Relaxed surfaces of Zr4N5 (C2/m)

Miller indices refer to the conventional cell with roughly a = 10.6 Å, b = 3.2 Å, c = 7.8 Å, beta = 119.5°. A slab's termination, or an adsorbate's site, needn't be the most stable one. Unless it was free, the lattice is the bulk crystal's, which may come from another functional.

A (201) slab (20 N and 16 Zr atoms), relaxed in PBEsol:
36
Lattice="3.2026 0 0 1.6013 11.8327 0 0 0 26.5351" pbc="T T F"
N 3.203 0.906 7.52
Zr 3.203 11.489 7.978
N 1.601 9.811 8.099
Zr 3.203 8.427 8.613
N 1.601 6.796 8.743
Zr 3.203 5.261 8.997
Zr 3.203 2.04 9.194
N 1.601 3.7 9.158
N 1.601 0.677 9.773
N 3.203 8.539 10.634
N 3.203 5.53 11.056
Zr 1.601 7.13 11.141
Zr 1.601 3.946 11.492
N 3.203 2.394 11.687
Zr 1.601 0.792 11.865
N 1.601 11.115 12.374
Zr 3.203 9.556 12.49
N 1.601 8.124 12.973
N 1.601 4.213 13.562
Zr 3.203 2.781 14.045
N 1.601 1.221 14.161
Zr 1.601 11.545 14.67
N 3.203 9.943 14.848
Zr 1.601 8.39 15.043
Zr 1.601 5.207 15.394
N 3.203 6.807 15.48
N 3.203 3.798 15.901
N 1.601 11.659 16.763
Zr 3.203 10.296 17.342
N 1.601 8.636 17.377
Zr 3.203 7.076 17.538
N 1.601 5.54 17.792
Zr 3.203 3.909 17.922
N 1.601 2.525 18.436
Zr 3.203 0.847 18.557
N 3.203 11.431 19.015

A (101) slab (25 N and 20 Zr atoms), relaxed in PBEsol:
45
Lattice="3.2026 0 0 0 16.4961 0 0 0 24.2409" pbc="T T F"
N 1.601 11.945 7.622
N 1.601 1.56 7.738
N 1.601 8.975 7.654
Zr 0 10.235 7.661
N 1.601 4.516 7.773
Zr 0 13.444 7.77
N 1.601 15.005 7.82
Zr 0 0.147 7.993
Zr 0 3.238 7.97
Zr 1.601 5.306 9.645
Zr 1.601 8.451 9.672
N 0 10.103 9.841
N 0 6.894 9.891
N 0 13.352 9.863
N 0 3.859 9.951
Zr 1.601 11.747 9.982
N 0 16.397 9.999
Zr 1.601 14.906 10.222
Zr 0 0.508 12.05
Zr 0 3.648 12.031
N 1.601 8.461 11.994
N 1.601 11.498 12.048
N 1.601 5.261 12.12
N 1.601 2.062 12.247
Zr 0 6.875 12.21
Zr 0 10.015 12.191
N 1.601 15.521 12.193
Zr 1.601 12.113 14.019
N 0 10.622 14.242
N 0 3.629 14.35
N 0 6.664 14.29
Zr 1.601 15.272 14.259
N 0 0.42 14.4
N 0 13.667 14.378
Zr 1.601 2.072 14.569
Zr 1.601 5.217 14.596
Zr 0 10.376 16.248
Zr 0 7.285 16.271
N 1.601 12.014 16.421
N 1.601 6.006 16.468
N 1.601 8.963 16.503
Zr 0 13.575 16.471
Zr 0 0.288 16.58
N 1.601 1.548 16.587
N 1.601 15.074 16.619

A (001) slab (10 N and 8 Zr atoms), relaxed in PBEsol:
18
Lattice="3.2026 0 0 -1.6013 5.3467 0 0 0 26.9409" pbc="T T F"
N 0 2.941 7.587
Zr 1.601 4.108 8.096
N 1.601 0.25 8.794
Zr 0 1.71 9.251
N 1.601 3.176 10.051
Zr 0 4.638 10.9
N 0 0.783 11.368
Zr 1.601 2.1 12.212
N 0 3.521 12.652
N 1.601 1.826 14.289
Zr 0 3.247 14.729
N 1.601 4.564 15.573
Zr 1.601 0.709 16.041
N 0 2.17 16.89
Zr 1.601 3.637 17.69
N 0 5.097 18.147
Zr 0 1.238 18.845
N 1.601 2.405 19.353
